Relaxed point defects in SmGd3Al4O12 (Pm)

Each is one defect in a periodic cell, named by the atoms that it adds and removes. Nearby atoms may have rearranged, and its site needn't be the most stable one. Unless it was free, the lattice is the bulk crystal's, which may come from another functional.

One Al vacancy (Al15Gd12O48Sm4, net moment 27 μB), relaxed in r2SCAN:
79
Lattice="-10.5118 0 -0.0023 -5.2478 7.4519 -5.3045 0 -14.9037 0" pbc="T T T"
Sm -15.725 -7.436 -5.302
Sm -10.551 -7.312 -5.145
O -11.746 -5.27 -4.521
O -6.372 -5.27 -4.441
O -6.438 -2.11 -4.423
O -11.691 2.216 -4.404
O -6.5 2.15 -4.377
O -11.711 5.321 -4.405
O -6.452 5.342 -4.394
O -11.66 -2.229 -4.347
O -8.882 -5.97 -4.113
O -14.368 1.608 -4.103
O -14.321 -8.973 -4.023
O -9.059 -8.987 -4.021
O -14.313 -5.862 -4.014
O -9.124 -1.666 -3.971
O -14.315 -1.571 -4.042
O -9.111 1.554 -4.019
Gd -13.083 -3.858 -3.12
Gd -7.719 -3.71 -3.149
Gd -13.182 3.795 -3.098
Gd -7.904 3.77 -3.062
O -5.669 0.013 -3.033
O -11.05 0.063 -2.989
Al -10.571 -9.332 -2.887
Al -5.297 -9.283 -2.887
O -5.719 -7.425 -2.926
Al -5.298 -5.573 -2.878
Al -5.273 -1.831 -2.895
Al -10.638 -1.659 -2.87
Al -10.586 1.897 -2.902
Al -5.336 1.87 -2.927
O -4.966 3.743 -2.862
O -10.934 -7.559 -2.843
O -4.947 -3.7 -2.819
O -10.174 3.747 -2.827
Gd -8.005 -7.468 -2.659
Gd -13.106 -7.345 -2.669
Gd -7.932 0.003 -2.722
Gd -2.852 0.046 -2.708
O -9.647 -4.722 -2.335
O -6.824 -5.279 -1.751
O -11.997 -2.274 -1.765
O -6.807 -2.122 -1.767
O -6.836 2.134 -1.812
O -12.072 2.221 -1.781
O -12.067 -9.63 -1.713
O -6.789 -9.566 -1.714
O -1.688 -5.283 -1.63
O -9.412 -9.05 -1.371
O -4.181 -9.058 -1.385
O -9.404 -5.737 -1.39
O -9.482 -1.645 -1.421
O -4.175 -1.522 -1.375
O -9.46 1.593 -1.397
O -4.184 1.614 -1.417
O -4.247 -5.816 -1.347
Gd -5.397 -11.217 -0.497
Gd -10.586 -11.145 -0.467
Gd -10.705 -3.766 -0.393
Gd -5.351 -3.655 -0.447
O -7.624 0.001 -0.361
O -2.267 0.013 -0.385
Al -7.957 -13.026 -0.291
Al -2.63 -13.002 -0.307
O -2.413 -7.472 -0.262
O -7.607 -7.412 -0.309
O -8.333 -11.165 -0.222
Al -7.954 -9.32 -0.209
Al -2.727 -9.338 -0.247
Sm -10.627 -7.445 -0.165
Al -7.875 -5.512 -0.195
Al -2.766 -5.547 -0.2
Al -7.958 -1.857 -0.25
Al -2.707 -1.836 -0.234
O -3.1 -11.184 -0.133
Sm -5.277 -7.443 -0.102
O -8.346 -3.691 -0.125
O -3.114 -3.674 -0.075
